Relaxed surfaces of SiO2 (P-421m)

Miller indices refer to the conventional cell with roughly a = 9.3 Å, c = 6.4 Å. A slab's termination, or an adsorbate's site, needn't be the most stable one. Unless it was free, the lattice is the bulk crystal's, which may come from another functional.

A (101) slab (40 O and 20 Si atoms), relaxed in r2SCAN with the first 22 atoms held:
60
Lattice="9.553 0 0 0 11.5077 0 0 0 24.5204" pbc="T T F"
O 1.148 6.091 10.532
Si 3.778 3.131 10.688
O 2.947 1.741 10.754
Si 3.205 0.146 10.85
Si 0 7.155 10.929
O 0.662 8.622 11.054
O 6.606 1.11 11.178
O 1.856 10.939 11.324
O 4.396 11.365 11.912
Si 0.998 9.821 12.081
O 4.115 3.629 12.186
O 8.891 6.715 12.334
Si 5.775 0.523 12.44
O 9.173 10.487 12.609
O 6.632 10.913 13.196
O 1.83 9.234 13.343
O 5.438 1.722 13.467
Si 4.777 3.19 13.592
Si 7.982 10.199 13.67
Si 8.555 7.213 13.833
O 7.723 8.603 13.767
O 5.925 4.253 13.988
O 5.031 9.578 7.634
O 7.22 7.8 7.691
O 0.394 4.27 8.484
Si 5.987 8.548 8.508
O 5.903 0.657 8.636
O 7.421 5.039 8.771
Si 5.171 10.732 8.839
Si 7.225 6.632 8.892
O 7.686 2.511 9.138
Si 8.509 3.896 9.239
O 5.703 7.128 9.337
O 3.701 11.024 9.439
Si 6.348 1.799 9.713
O 6.192 9.727 9.665
O 5.15 2.911 9.848
O 8.384 7.164 9.856
O 2.655 4.103 10.026
Si 1.117 4.582 9.964
O 9.298 3.946 10.701
O 4.521 6.398 13.819
O 7.432 6.241 14.495
Si 5.893 5.763 14.556
O 3.608 3.18 14.664
O 0.374 7.433 14.672
Si 1.571 8.545 14.807
O 1.415 0.617 14.855
O 8.477 10.828 15.081
O 0.926 3.216 15.184
Si 3.732 6.448 15.282
O 2.909 7.834 15.382
Si 2.449 3.712 15.629
O 2.645 5.306 15.75
Si 0.394 11.12 15.682
O 1.126 9.687 15.884
Si 1.211 1.796 16.012
O 5.17 6.074 16.037
O 2.443 2.544 16.829
O 0.254 0.766 16.886
